Relaxed crystal structures

Ta3Mo2 (R-3m), relaxed in r2SCAN:
{"group": "R-3m", "cell": {"a": 4.53, "c": 14.287}, "sites": [["Ta", "3a", 0, 0, 0], ["Ta", "6c", 0, 0, 0.207], ["Mo", "6c", 0, 0, 0.4029]]}

Ta3Pd2 (I4/mmm), relaxed in r2SCAN:
{"group": "I4/mmm", "cell": {"a": 3.279, "c": 15.525}, "sites": [["Ta", "2a", 0, 0, 0], ["Ta", "4e", 0, 0, 0.3923], ["Pd", "4e", 0, 0, 0.1984]]}

Ta3Pd2 (I4/mmm), relaxed in PBEsol:
{"group": "I4/mmm", "cell": {"a": 3.272, "c": 15.3}, "sites": [["Ta", "2a", 0, 0, 0], ["Ta", "4e", 0, 0, 0.3924], ["Pd", "4e", 0, 0, 0.1989]]}

Ta3Os2 (Cmm2), relaxed in r2SCAN:
{"group": "Cmm2", "cell": {"a": 13.952, "b": 13.954, "c": 5.052}, "sites": [["Ta", "4d", 0.1012, 0, 0], ["Ta", "4d", 0.3182, 0, 0.2564], ["Ta", "4d", 0.3188, 0, 0.756], ["Ta", "4e", 0, 0.1814, 0.7563], ["Ta", "4e", 0, 0.3972, 0.509], ["Ta", "8f", 0.1663, 0.2958, 0.5072], ["Ta", "8f", 0.2022, 0.1677, 0.0079], ["Os", "2a", 0, 0, 0.4847], ["Os", "2b", 0, 0.5, 0.0078], ["Os", "4e", 0, 0.1814, 0.2555], ["Os", "8f", 0.0946, 0.3356, 0.0077], ["Os", "8f", 0.161, 0.0958, 0.5053]]}

Ta3Os2 (I4/mmm), relaxed in r2SCAN:
{"group": "I4/mmm", "cell": {"a": 3.098, "c": 17.125}, "sites": [["Ta", "2a", 0, 0, 0], ["Ta", "4e", 0, 0, 0.1951], ["Os", "4e", 0, 0, 0.3983]]}

W3Ga2 (P4/mbm), relaxed in r2SCAN:
{"group": "P4/mbm", "cell": {"a": 6.703, "c": 3.354}, "sites": [["W", "2a", 0, 0, 0], ["W", "4h", 0.1701, 0.6701, 0.5], ["Ga", "4g", 0.3701, 0.8701, 0]]}

Ta2WGa2 (P4/mbm), relaxed in r2SCAN:
{"group": "P4/mbm", "cell": {"a": 6.723, "c": 3.517}, "sites": [["W", "2a", 0, 0, 0], ["Ta", "4h", 0.1748, 0.6748, 0.5], ["Ga", "4g", 0.3726, 0.8726, 0]]}
